Relaxed point defects in LiMgBO3 (C2/c)

Each is one defect in a periodic cell, named by the atoms that it adds and removes. Nearby atoms may have rearranged, and its site needn't be the most stable one. Unless it was free, the lattice is the bulk crystal's, which may come from another functional.

Mg in place of one O atom (B16Li16Mg17O47, charge +4), loosely relaxed in r2SCAN:
96
Lattice="10.2183 0 0.9039 5.1091 -8.9475 0.452 -4.0349 0 -10.2786" pbc="T T T"
B 4.275 -7.791 -8.955
O 0.487 -2.992 -9.026
O 2.946 -7.584 -8.802
Mg -0.759 -1.49 -8.687
O 2.484 -4.235 -8.62
B 1.787 -3.013 -8.554
O 5.676 -2.943 -8.505
O 8.223 -7.628 -8.388
Mg 1.67 -6.096 -8.437
Li -0.72 -4.33 -8.443
Mg 4.363 -1.436 -8.313
Li 1.791 -0.008 -8.343
O 5.081 -8.537 -8.205
Li 1.793 -8.92 -8.069
Mg 7.332 -5.939 -8.051
O 2.405 -1.868 -8.114
Li 4.226 -4.094 -7.926
B 6.952 -2.918 -7.946
B 9.47 -7.495 -7.798
O 7.656 -4.081 -7.791
O 10.233 -8.592 -7.554
O 7.5 -1.724 -7.532
O 9.878 -6.204 -7.423
O -0.656 -1.767 -6.599
O 1.785 -6.285 -6.433
B -0.116 -2.976 -6.181
O 4.384 -1.779 -6.179
O 6.846 -6.267 -6.124
Li 4.909 -8.793 -6.044
B 2.429 -7.435 -5.962
O 4.253 -4.188 -6.041
Mg 2.392 -1.519 -6.004
O 6.777 -8.658 -5.848
Li 7.51 -4.394 -5.838
B 4.929 -2.99 -5.825
B 7.432 -7.487 -5.696
Li 2.373 -4.577 -5.735
O 1.172 -3.052 -5.686
Li 10.112 -8.916 -5.525
Mg 5.035 -5.876 -5.47
O 3.71 -7.31 -5.43
Mg 7.567 -1.562 -5.439
Mg 10.047 -6.012 -5.329
O 9.342 -4.146 -5.34
O 6.199 -3.056 -5.257
O 12.018 -8.652 -5.124
O 8.704 -7.454 -5.135
O 2.486 -1.398 -3.926
O -0.712 -0.33 -3.664
Mg 1.34 -2.993 -3.603
O 5.163 -5.925 -3.503
O 1.918 -4.89 -3.5
Mg 3.751 -7.438 -3.365
Li 9.098 -4.494 -3.393
Li 1.169 -0.087 -3.41
Mg 6.114 -3.054 -3.279
O 7.633 -1.743 -3.338
B 3.73 -1.473 -3.335
Mg 8.843 -7.564 -3.187
O 10.134 -6.084 -3.221
O 4.456 -0.326 -3.086
B 6.443 -5.943 -2.955
Li 3.74 -4.591 -3.016
Li 6.377 -0.128 -2.966
O 4.22 -2.719 -2.934
B 8.945 -1.553 -2.891
O 7.118 -4.749 -2.78
B 11.412 -6.067 -2.676
O 7.014 -7.156 -2.567
O 9.6 -2.732 -2.457
O 11.974 -7.238 -2.196
Li 7.985 -3.326 -1.902
O 1.487 -2.83 -1.473
O 3.833 -7.243 -1.267
O 1.043 -0.49 -1.34
O 3.726 -4.845 -1.058
B 1.873 -1.547 -1.089
Li 4.464 -0.141 -1.118
O 6.332 -2.807 -1.007
B 4.355 -6.036 -0.86
Mg 4.262 -2.96 -0.819
O 6.285 -0.411 -0.792
Li 9.424 -0.165 -0.719
Mg 6.735 -7.62 -0.609
B 6.935 -1.578 -0.613
Li 12.104 -4.654 -0.475
O 3.114 -1.361 -0.495
O 8.793 -4.792 -0.351
O 5.627 -6.046 -0.268
Mg 6.83 -4.551 -0.281
Mg 9.767 -2.97 -0.223
Mg 12.079 -7.54 -0.142
B 9.477 -5.936 -0.054
O 8.242 -1.66 -0.143
O 8.767 -7.197 0.025
O 10.802 -5.961 0.269

Mg in place of one O atom (B16Li16Mg17O47, charge -2), loosely relaxed in r2SCAN:
96
Lattice="10.2183 0 0.9039 5.1091 -8.9475 0.452 -4.0349 0 -10.2786" pbc="T T T"
Mg 2.474 -3.41 -9.486
O 0.411 -3.058 -9.282
O 3.05 -7.459 -8.767
Mg -0.692 -1.537 -8.696
O 5.696 -2.932 -8.536
Mg 1.834 -5.825 -8.444
Li -0.749 -4.423 -8.378
B 4.352 -7.458 -8.269
O 8.185 -7.535 -8.321
Li 1.78 -8.908 -8.244
O 5.057 -8.624 -8.153
Mg 4.238 -1.601 -8.247
Li 1.773 -0.035 -8.218
Mg 6.912 -6.024 -8.058
Li 4.493 -4.446 -8.095
B 6.968 -2.965 -8.007
O 2.206 -1.981 -7.968
B 1.072 -3.236 -7.9
B 9.467 -7.531 -7.773
O 4.937 -6.278 -7.824
O 7.583 -4.18 -7.81
O 10.101 -8.725 -7.563
O 7.561 -1.776 -7.627
O 10.056 -6.331 -7.411
O -0.693 -1.699 -6.607
B 0.066 -3.033 -6.513
O 1.892 -6.257 -6.362
Li 2.307 -4.339 -6.186
O 4.324 -1.761 -6.118
Li 4.97 -8.906 -5.973
B 2.429 -7.475 -5.999
O 4.28 -4.146 -6.036
O 6.922 -6.253 -5.943
Mg 2.317 -1.552 -5.916
O 6.844 -8.632 -5.757
Mg 4.94 -5.972 -5.769
B 4.933 -2.962 -5.793
Li 7.513 -4.415 -5.728
B 7.514 -7.454 -5.568
Li 10.067 -8.905 -5.516
O 3.716 -7.503 -5.459
Mg 7.607 -1.52 -5.503
O 1.11 -2.986 -5.441
O 11.958 -8.642 -5.291
Mg 10.116 -5.944 -5.333
O 9.296 -4.158 -5.335
O 6.218 -2.961 -5.262
O 8.793 -7.454 -5.04
O 2.469 -1.401 -3.797
O 5.058 -5.912 -3.696
O -0.644 -0.278 -3.604
Mg 1.15 -2.93 -3.523
Mg 3.813 -7.427 -3.403
B 3.771 -1.453 -3.354
O 7.595 -1.414 -3.44
O 10.266 -6.06 -3.323
O 1.876 -4.779 -3.344
Li 1.211 -0.023 -3.321
B 6.349 -5.936 -3.18
Li 3.741 -4.522 -3.178
Li 9.064 -4.379 -3.24
Mg 6.333 -2.931 -3.208
O 4.494 -0.298 -3.205
Mg 8.888 -7.419 -2.981
O 7.053 -4.765 -3.049
O 4.337 -2.688 -3.013
B 8.88 -1.448 -2.894
O 6.909 -7.135 -2.757
B 11.487 -5.976 -2.695
Li 11.453 -8.94 -2.514
O 9.391 -2.627 -2.432
O 12.094 -7.154 -2.256
O 1.245 -2.671 -1.442
O 3.897 -7.197 -1.255
O 1.137 -0.277 -1.28
O 3.708 -4.825 -1.182
Li 7.384 -4.778 -1.157
O 9.281 -4.835 -1.084
O 6.328 -2.597 -1.105
B 1.824 -1.453 -1.1
Li 4.396 -0.022 -1.079
B 4.437 -5.956 -0.924
Mg 4.286 -2.959 -0.943
O 6.251 -0.229 -0.917
O 8.936 -7.17 -0.844
B 6.935 -1.382 -0.728
Li 9.523 -0.079 -0.654
B 9.661 -6.009 -0.56
O 3.123 -1.4 -0.633
Mg 6.964 -7.432 -0.526
O 5.718 -5.887 -0.402
Li 12.002 -4.551 -0.428
Mg 9.396 -3.038 -0.315
Mg 12.162 -7.449 -0.113
O 8.177 -1.37 -0.117
O 10.833 -6.059 0.189

Mg in place of one O atom (B16Li16Mg17O47, charge -4), loosely relaxed in r2SCAN:
96
Lattice="10.2183 0 0.9039 5.1091 -8.9475 0.452 -4.0349 0 -10.2786" pbc="T T T"
Mg -2.725 -0.401 -9.845
O 0.525 -3.167 -8.988
Mg 1.996 -6.195 -8.587
Li -0.749 -4.609 -8.605
B 1.841 -3.079 -8.56
O 5.716 -3.115 -8.585
Mg -0.598 -1.603 -8.631
O 8.051 -7.205 -8.513
O 2.604 -4.218 -8.531
Mg 4.572 -1.384 -8.369
O 2.353 -1.851 -8.173
Mg 6.637 -5.964 -8.147
Li 6.936 -8.883 -8.018
B 6.986 -3.12 -8.003
O 4.888 -8.669 -7.946
B 3.92 -7.557 -7.926
Li 4.348 -4.408 -7.946
O 4.736 -6.249 -7.751
O 7.6 -4.31 -7.792
B 9.119 -7.435 -7.687
O 7.638 -1.963 -7.582
O 10.054 -6.449 -7.363
O 9.165 -8.644 -7.093
Li 10.984 -8.287 -6.772
O 1.906 -6.258 -6.515
O -0.673 -1.832 -6.549
B 2.712 -7.545 -6.403
O 4.446 -1.86 -6.269
Li 2.446 -4.511 -6.177
B -0.102 -3.064 -6.249
Mg 2.468 -1.5 -6.125
Li 4.942 -8.861 -6
O 6.903 -6.261 -5.942
O 4.294 -4.191 -5.89
O 1.211 -3.09 -5.813
B 4.987 -3.01 -5.77
Mg 4.934 -6.042 -5.726
O 6.781 -8.618 -5.642
Li 7.535 -4.48 -5.635
Mg 7.541 -1.484 -5.567
B 7.471 -7.447 -5.486
O 9.426 -4.232 -5.527
O 3.713 -7.495 -5.307
Mg 10.177 -6.047 -5.281
Li 4.67 -0.191 -5.31
O 11.865 -8.631 -5.153
O 6.27 -2.989 -5.242
O 8.725 -7.372 -4.884
O 2.574 -1.482 -4.165
Mg 1.342 -2.926 -3.718
O 5.076 -5.885 -3.638
O -0.604 -0.306 -3.561
O 2.004 -4.8 -3.501
Li 1.342 -0.032 -3.526
Mg 3.815 -7.425 -3.362
Li 3.845 -4.456 -3.375
O 7.667 -1.464 -3.437
O 4.54 -0.306 -3.265
B 6.39 -5.854 -3.187
O 10.232 -5.929 -3.231
Li 11.553 -8.832 -3.09
O 7.085 -4.684 -3.141
Mg 6.292 -2.876 -3.144
B 3.54 -1.456 -3.027
Mg 8.929 -7.423 -2.917
O 4.35 -2.751 -2.926
B 8.954 -1.478 -2.907
O 6.963 -7.045 -2.783
B 11.515 -5.964 -2.713
Li 8.896 -4.475 -2.719
O 9.56 -2.692 -2.599
O 12.031 -7.161 -2.239
O 1.473 -2.654 -1.685
B 2.414 -1.406 -1.626
O 1.526 -0.207 -1.58
Li -0.525 -0.023 -1.51
O 3.878 -7.153 -1.308
Li 4.445 -0.077 -1.172
O 6.323 -2.65 -1.012
O 9.037 -7.093 -0.93
B 4.4 -5.934 -0.88
O 3.627 -4.81 -0.934
Mg 4.331 -2.964 -0.86
Mg 7.053 -7.276 -0.734
O 8.837 -4.698 -0.71
B 6.948 -1.473 -0.596
O 6.282 -0.279 -0.599
B 9.531 -5.869 -0.521
Li 12.111 -4.476 -0.533
O 5.709 -5.832 -0.437
Li 6.978 -4.341 -0.36
Mg 9.729 -2.896 -0.405
O 3.172 -1.437 -0.311
Mg 12.079 -7.375 -0.203
O 8.271 -1.554 -0.179
O 10.793 -5.809 0.031

Mg in place of one O atom (B16Li16Mg17O47, charge +3, atomic moments summing to 0.3 μB), loosely relaxed in r2SCAN:
96
Lattice="10.2183 0 0.9039 5.1091 -8.9475 0.452 -4.0349 0 -10.2786" pbc="T T T"
O 0.48 -3.019 -9.032
B 4.342 -7.642 -8.863
O 2.97 -7.576 -8.779
Mg -0.753 -1.485 -8.714
Li -0.758 -4.424 -8.556
O 2.501 -4.205 -8.586
B 1.773 -3.004 -8.537
O 5.656 -2.97 -8.498
O 8.172 -7.473 -8.365
Mg 1.745 -6.087 -8.387
Mg 4.331 -1.502 -8.297
Li 1.759 -8.94 -8.166
O 5.104 -8.565 -8.227
Mg 6.931 -5.961 -8.055
O 2.359 -1.837 -8.11
B 6.941 -2.963 -7.956
Li 6.922 -8.916 -7.88
Li 4.304 -4.309 -7.921
B 9.442 -7.459 -7.803
O 7.618 -4.143 -7.807
O 10.133 -8.628 -7.616
O 7.505 -1.764 -7.565
O 9.985 -6.239 -7.392
O -0.665 -1.766 -6.612
O 1.825 -6.269 -6.377
B -0.126 -2.975 -6.191
O 4.368 -1.775 -6.183
Li 4.937 -8.797 -6.098
B 2.436 -7.457 -5.964
O 6.888 -6.253 -6.01
O 4.226 -4.174 -5.975
Mg 2.386 -1.51 -5.993
Li 7.52 -4.409 -5.854
O 6.801 -8.644 -5.832
B 4.914 -2.985 -5.817
Li 2.367 -4.559 -5.687
O 1.16 -3.036 -5.68
Li 10.098 -8.909 -5.585
B 7.468 -7.478 -5.65
Mg 5.008 -5.916 -5.544
Mg 7.56 -1.546 -5.471
O 3.714 -7.386 -5.419
Mg 10.073 -6.012 -5.338
O 9.344 -4.148 -5.342
O 6.202 -3.033 -5.283
O 11.989 -8.651 -5.186
O 8.752 -7.48 -5.109
O 2.489 -1.4 -3.908
Mg 1.325 -2.99 -3.599
O -0.702 -0.345 -3.625
O 5.15 -5.949 -3.535
O 1.935 -4.88 -3.512
Mg 3.762 -7.455 -3.364
Li 9.086 -4.503 -3.414
O 7.629 -1.712 -3.352
Li 1.177 -0.075 -3.378
Mg 6.135 -3.045 -3.31
B 3.735 -1.469 -3.316
Mg 8.863 -7.553 -3.155
O 10.147 -6.069 -3.219
B 6.432 -5.948 -2.993
Li 3.76 -4.596 -3.043
O 4.45 -0.323 -3.042
O 4.242 -2.717 -2.94
B 8.938 -1.557 -2.884
Li 6.369 -0.126 -2.912
O 7.103 -4.746 -2.84
B 11.428 -6.058 -2.678
O 7.015 -7.149 -2.579
O 9.579 -2.75 -2.473
O 11.992 -7.234 -2.211
Li 7.994 -3.397 -1.885
O 1.46 -2.815 -1.484
O 3.836 -7.232 -1.259
O 1.064 -0.466 -1.314
O 3.761 -4.835 -1.065
B 1.876 -1.543 -1.088
O 6.344 -2.794 -1.011
Li 4.459 -0.099 -1.036
B 4.379 -6.033 -0.854
Mg 4.291 -2.953 -0.836
O 6.319 -0.388 -0.777
Li 9.434 -0.151 -0.658
Mg 6.807 -7.605 -0.577
B 6.954 -1.568 -0.612
O 3.126 -1.392 -0.513
O 8.752 -4.774 -0.414
Li 12.127 -4.632 -0.446
O 5.649 -6.047 -0.263
Mg 6.82 -4.531 -0.233
Mg 9.755 -3.004 -0.21
Mg 12.074 -7.481 -0.126
B 9.452 -5.912 -0.067
O 8.252 -1.674 -0.134
O 8.784 -7.197 -0.017
O 10.803 -5.91 0.14

Mg in place of one O atom (B16Li16Mg17O47, charge +1, atomic moments summing to 0.5 μB), loosely relaxed in r2SCAN:
96
Lattice="10.2183 0 0.9039 5.1091 -8.9475 0.452 -4.0349 0 -10.2786" pbc="T T T"
O 0.496 -3.011 -9.123
O 3.135 -7.334 -8.853
Mg -0.738 -1.437 -8.847
Li -0.773 -4.423 -8.661
B 1.787 -2.985 -8.671
B 4.543 -7.288 -8.63
Mg 1.715 -6.005 -8.58
Mg 4.418 -4.744 -8.541
O 2.508 -4.167 -8.477
O 5.576 -3.03 -8.538
O 8.19 -7.569 -8.369
Mg 4.354 -1.45 -8.408
Li 1.873 -8.872 -8.327
O 5.101 -8.516 -8.227
O 2.381 -1.824 -8.205
Mg 6.894 -6.089 -8.103
B 6.899 -3.006 -8.069
O 7.58 -4.193 -7.952
Li 6.907 -8.93 -7.885
B 9.462 -7.479 -7.834
O 7.493 -1.811 -7.685
O 10.207 -8.616 -7.642
O 9.963 -6.234 -7.447
Li 2.892 -3.246 -6.886
O -0.613 -1.742 -6.715
O 1.809 -6.267 -6.462
B -0.064 -2.944 -6.282
Li 4.922 -8.758 -6.212
O 4.247 -1.807 -6.199
B 2.44 -7.454 -6.081
O 7.003 -6.19 -5.977
Li 7.546 -4.375 -5.907
O 4.151 -4.147 -5.866
O 6.759 -8.544 -5.82
O 1.25 -2.979 -5.765
B 4.89 -2.976 -5.767
Mg 5.024 -5.923 -5.675
Mg 2.347 -1.278 -5.747
Li 10.139 -8.917 -5.574
B 7.516 -7.425 -5.599
Mg 7.589 -1.536 -5.556
O 3.695 -7.394 -5.487
O 12.04 -8.661 -5.376
Mg 10.052 -6.007 -5.361
Li 2.334 -4.774 -5.416
O 9.417 -4.11 -5.446
O 6.192 -2.985 -5.318
O 8.79 -7.53 -5.059
O 2.476 -1.466 -3.79
O 5.074 -5.966 -3.644
O 1.951 -4.859 -3.551
Mg 1.258 -3.011 -3.551
O -0.653 -0.388 -3.605
O 7.659 -1.584 -3.507
Mg 3.782 -7.495 -3.424
O 10.175 -5.986 -3.296
B 3.802 -1.528 -3.336
Li 8.936 -4.483 -3.245
Mg 6.326 -3.028 -3.219
O 4.525 -0.381 -3.243
Li 1.186 -0.082 -3.245
B 6.369 -6.013 -3.133
O 7.077 -4.842 -2.982
Li 3.765 -4.612 -3.045
O 4.338 -2.763 -2.985
Mg 8.914 -7.477 -2.936
B 8.92 -1.571 -2.921
Li 6.376 -0.126 -2.942
O 6.913 -7.229 -2.758
B 11.431 -6.034 -2.713
O 9.497 -2.791 -2.538
O 12.001 -7.228 -2.314
O 1.257 -2.754 -1.473
O 3.831 -7.228 -1.312
O 1.156 -0.352 -1.245
O 3.692 -4.842 -1.063
O 6.406 -2.773 -1.096
B 1.836 -1.532 -1.1
Li 4.441 -0.103 -1.129
Li 6.995 -4.617 -0.952
O 8.969 -7.269 -0.924
B 4.387 -6.023 -0.909
Mg 4.417 -3.016 -0.893
O 6.32 -0.389 -0.902
B 6.985 -1.566 -0.708
Li 9.509 -0.113 -0.651
Mg 6.999 -7.463 -0.629
O 3.14 -1.519 -0.617
Mg 9.493 -3.1 -0.452
O 5.665 -5.994 -0.379
Mg 12.08 -7.499 -0.201
O 8.713 -4.926 -0.211
O 8.266 -1.566 -0.157
B 9.424 -6.211 -0.074
Li 12.031 -4.552 -0.107
O 10.839 -6.025 0.124

Mg in place of one O atom (B16Li16Mg17O47, charge -1, atomic moments summing to 0.5 μB), loosely relaxed in r2SCAN:
96
Lattice="10.2183 0 0.9039 5.1091 -8.9475 0.452 -4.0349 0 -10.2786" pbc="T T T"
Mg 2.46 -3.434 -9.471
O 0.422 -2.993 -9.26
O 3.055 -7.474 -8.782
Mg -0.762 -1.488 -8.76
O 5.646 -2.965 -8.548
Mg 1.826 -5.9 -8.441
Li -0.755 -4.399 -8.38
B 4.358 -7.455 -8.28
O 8.182 -7.521 -8.348
Li 1.762 -8.894 -8.242
O 5.067 -8.616 -8.155
Mg 4.247 -1.57 -8.216
Li 1.774 -0.008 -8.209
Mg 6.91 -6.01 -8.077
Li 4.464 -4.452 -8.022
B 6.931 -2.97 -8.023
O 2.208 -1.967 -7.972
O 4.931 -6.263 -7.853
B 1.092 -3.088 -7.923
B 9.461 -7.508 -7.791
O 7.575 -4.167 -7.831
O 7.501 -1.763 -7.656
O 10.1 -8.7 -7.576
O 10.043 -6.303 -7.421
O -0.696 -1.705 -6.659
B 0.082 -3.014 -6.523
O 1.869 -6.254 -6.353
Li 2.31 -4.335 -6.164
O 4.329 -1.761 -6.125
Li 4.972 -8.901 -5.996
B 2.422 -7.472 -5.992
O 6.937 -6.247 -5.957
O 4.27 -4.148 -6.02
Mg 2.334 -1.53 -5.887
O 6.848 -8.627 -5.756
Mg 4.954 -5.976 -5.772
B 4.933 -2.965 -5.796
Li 7.527 -4.414 -5.744
B 7.52 -7.449 -5.567
Li 10.065 -8.9 -5.496
O 3.711 -7.494 -5.465
Mg 7.606 -1.524 -5.517
O 9.337 -4.152 -5.38
O 1.103 -2.961 -5.443
O 11.954 -8.644 -5.278
Mg 10.102 -5.958 -5.314
O 6.223 -2.968 -5.282
O 8.796 -7.449 -5.026
O 2.485 -1.397 -3.79
O 5.06 -5.927 -3.7
O -0.668 -0.299 -3.576
Mg 1.189 -2.931 -3.526
Mg 3.804 -7.436 -3.404
O 7.619 -1.485 -3.445
B 3.792 -1.445 -3.354
O 10.224 -5.997 -3.259
O 1.884 -4.777 -3.316
Li 9.05 -4.342 -3.342
Li 1.2 -0.029 -3.319
B 6.359 -5.954 -3.209
Li 3.753 -4.531 -3.17
Mg 6.32 -2.96 -3.246
O 4.521 -0.296 -3.218
O 7.077 -4.783 -3.113
Mg 8.89 -7.421 -2.963
O 4.35 -2.682 -3.002
Li 6.376 -0.023 -3.003
B 8.894 -1.487 -2.878
O 6.907 -7.145 -2.754
B 11.471 -5.963 -2.669
O 9.421 -2.667 -2.405
O 12.07 -7.162 -2.275
O 1.293 -2.687 -1.435
O 1.124 -0.29 -1.278
O 3.904 -7.186 -1.248
O 3.742 -4.805 -1.159
Li 7.245 -4.733 -1.241
O 6.382 -2.707 -1.08
B 1.835 -1.448 -1.101
Li 4.44 -0.033 -1.105
B 4.454 -5.948 -0.918
Mg 4.296 -2.94 -0.943
O 6.311 -0.299 -0.947
O 8.959 -7.198 -0.842
O 9.031 -4.824 -0.78
B 6.962 -1.459 -0.723
Mg 6.981 -7.445 -0.551
O 3.134 -1.376 -0.634
Li 9.504 -0.079 -0.62
B 9.597 -6.007 -0.482
O 5.75 -5.876 -0.412
Li 12.058 -4.562 -0.403
Mg 9.51 -3 -0.333
Mg 12.151 -7.459 -0.145
O 8.178 -1.487 -0.061
O 10.842 -6.038 0.148

Mg in place of one O atom (B16Li16Mg17O47, charge -3, atomic moments summing to 0.4 μB), loosely relaxed in r2SCAN:
96
Lattice="10.2183 0 0.9039 5.1091 -8.9475 0.452 -4.0349 0 -10.2786" pbc="T T T"
Mg -2.47 -0.327 -9.827
O 0.533 -3.197 -8.985
Li -0.776 -4.619 -8.685
Mg 1.979 -6.12 -8.595
O 2.65 -4.194 -8.569
B 1.847 -3.087 -8.57
O 5.695 -3.056 -8.599
Mg -0.603 -1.669 -8.599
O 8.056 -7.22 -8.445
Mg 4.415 -1.508 -8.341
O 2.334 -1.848 -8.171
Mg 6.655 -5.957 -8.117
Li 6.875 -8.879 -8.046
O 4.795 -8.713 -7.958
B 6.956 -3.063 -8.005
Li 4.356 -4.434 -7.93
B 3.919 -7.566 -7.829
O 7.564 -4.255 -7.78
B 9.208 -7.432 -7.728
O 4.736 -6.293 -7.749
O 7.586 -1.888 -7.59
O 10.093 -6.4 -7.41
O 9.428 -8.668 -7.255
Li 11.153 -8.277 -6.815
O 1.917 -6.252 -6.511
O -0.681 -1.854 -6.547
B 2.725 -7.531 -6.377
O 4.41 -1.864 -6.272
B -0.115 -3.09 -6.234
Li 2.437 -4.534 -6.059
Mg 2.431 -1.528 -6.102
Li 4.946 -8.883 -5.972
O 6.888 -6.252 -5.938
O 4.294 -4.195 -5.895
O 6.828 -8.629 -5.792
O 1.197 -3.113 -5.796
B 4.972 -3.005 -5.766
Mg 4.931 -6.036 -5.697
B 7.483 -7.45 -5.551
Li 7.521 -4.471 -5.622
O 9.406 -4.246 -5.514
Mg 7.545 -1.485 -5.541
Li 4.714 -0.184 -5.363
O 3.722 -7.492 -5.279
Mg 10.181 -6.051 -5.306
O 11.895 -8.629 -5.158
O 6.25 -2.966 -5.235
O 8.743 -7.408 -4.964
O 2.546 -1.481 -4.154
Mg 1.32 -2.932 -3.703
O 5.053 -5.863 -3.621
O -0.605 -0.305 -3.551
O 1.989 -4.803 -3.496
Li 1.33 -0.053 -3.498
Li 3.829 -4.44 -3.391
O 7.661 -1.456 -3.432
Mg 3.812 -7.418 -3.332
O 4.531 -0.308 -3.273
O 10.237 -5.962 -3.247
B 6.377 -5.851 -3.207
Li 11.552 -8.823 -3.081
O 7.087 -4.693 -3.145
Mg 6.287 -2.875 -3.137
Mg 8.919 -7.433 -2.96
B 3.528 -1.449 -3.025
O 4.337 -2.748 -2.91
B 8.945 -1.474 -2.9
O 6.948 -7.066 -2.844
B 11.509 -5.977 -2.702
Li 8.902 -4.488 -2.733
O 9.544 -2.69 -2.582
O 12.034 -7.162 -2.205
O 1.459 -2.653 -1.673
B 2.4 -1.425 -1.621
O 1.509 -0.215 -1.551
Li -0.51 -0.033 -1.525
O 3.896 -7.159 -1.259
Li 4.456 -0.075 -1.206
O 6.346 -2.622 -1.007
O 8.98 -7.092 -0.937
B 4.393 -5.916 -0.859
O 3.584 -4.817 -0.875
Mg 4.344 -2.977 -0.853
Mg 6.991 -7.249 -0.824
O 8.848 -4.7 -0.71
B 6.957 -1.447 -0.573
O 6.276 -0.264 -0.553
B 9.511 -5.887 -0.511
O 5.717 -5.777 -0.471
Li 12.083 -4.486 -0.518
Li 6.997 -4.318 -0.394
Mg 9.71 -2.9 -0.424
O 3.179 -1.453 -0.302
Mg 12.085 -7.368 -0.162
O 8.288 -1.511 -0.141
O 10.764 -5.849 0.069

Mg in place of one Li atom (B16Li15Mg17O48, charge +1), loosely relaxed in r2SCAN:
96
Lattice="10.2183 0 0.9039 5.1091 -8.9475 0.452 -4.0349 0 -10.2786" pbc="T T T"
O 0.477 -3.007 -9.009
O 3.059 -7.427 -8.799
Mg -0.792 -1.499 -8.766
Mg 1.679 -6.004 -8.561
O 5.594 -2.914 -8.579
Li -0.83 -4.372 -8.492
B 1.763 -2.982 -8.498
O 8.164 -7.53 -8.371
B 4.334 -7.464 -8.261
Mg 4.365 -4.449 -8.33
O 2.439 -4.181 -8.339
Mg 4.313 -1.395 -8.349
Li 1.803 -8.868 -8.238
O 4.993 -8.636 -8.063
Mg 6.955 -6.015 -8.056
O 2.356 -1.791 -8.119
B 6.878 -2.937 -8.021
O 4.948 -6.258 -7.882
Li 6.856 -8.904 -7.813
B 9.432 -7.436 -7.811
O 7.497 -4.142 -7.817
O 10.178 -8.564 -7.611
O 7.461 -1.753 -7.625
O 9.918 -6.191 -7.415
O -0.716 -1.771 -6.625
O 1.818 -6.243 -6.442
Li 2.406 -4.432 -6.192
O 4.345 -4.155 -6.198
B -0.162 -2.97 -6.213
O 4.383 -1.753 -6.207
Li 4.951 -8.878 -5.987
B 2.404 -7.437 -6.021
O 6.97 -6.243 -5.954
Mg 2.409 -1.497 -5.965
B 4.965 -2.958 -5.859
O 6.832 -8.626 -5.771
Li 7.474 -4.399 -5.793
Mg 5.004 -5.966 -5.72
O 1.134 -3.013 -5.716
B 7.522 -7.461 -5.558
Li 10.083 -8.881 -5.515
O 3.685 -7.421 -5.478
Mg 7.522 -1.503 -5.491
O 9.322 -4.141 -5.387
O 11.961 -8.624 -5.286
Mg 10.066 -5.986 -5.3
O 6.207 -2.994 -5.246
O 8.795 -7.48 -5.006
O 2.506 -1.496 -3.908
O 5.076 -5.929 -3.671
Mg 1.244 -2.992 -3.627
O -0.65 -0.343 -3.624
Mg 3.771 -7.448 -3.41
O 1.936 -4.815 -3.407
O 7.616 -1.527 -3.434
Li 1.233 -0.08 -3.367
Li 8.92 -4.423 -3.275
B 3.778 -1.502 -3.344
O 10.171 -5.936 -3.229
Mg 6.306 -2.996 -3.169
B 6.359 -5.977 -3.123
Li 3.781 -4.554 -3.07
O 4.44 -0.319 -3.138
Mg 8.888 -7.428 -2.929
O 7.07 -4.812 -2.933
O 4.342 -2.714 -2.95
B 8.896 -1.521 -2.896
Li 6.326 -0.087 -2.917
O 6.899 -7.192 -2.728
B 11.449 -5.98 -2.681
O 9.47 -2.741 -2.506
O 11.996 -7.198 -2.291
O 1.287 -2.732 -1.499
O 3.831 -7.189 -1.296
O 1.177 -0.343 -1.302
O 3.732 -4.804 -1.067
B 1.851 -1.519 -1.104
Li 4.398 -0.068 -1.113
O 6.402 -2.737 -1.035
B 4.399 -5.988 -0.888
Li 6.986 -4.574 -0.913
O 6.264 -0.347 -0.855
O 8.935 -7.125 -0.809
Mg 4.421 -2.981 -0.817
B 6.953 -1.514 -0.662
Li 9.529 -0.068 -0.674
Mg 6.964 -7.465 -0.599
O 3.127 -1.499 -0.548
Li 12.088 -4.557 -0.428
Mg 9.524 -2.97 -0.427
O 5.673 -5.982 -0.332
B 9.491 -5.969 -0.292
Mg 12.077 -7.474 -0.174
O 8.733 -4.807 -0.134
O 8.241 -1.481 -0.126
O 10.813 -5.954 0.135
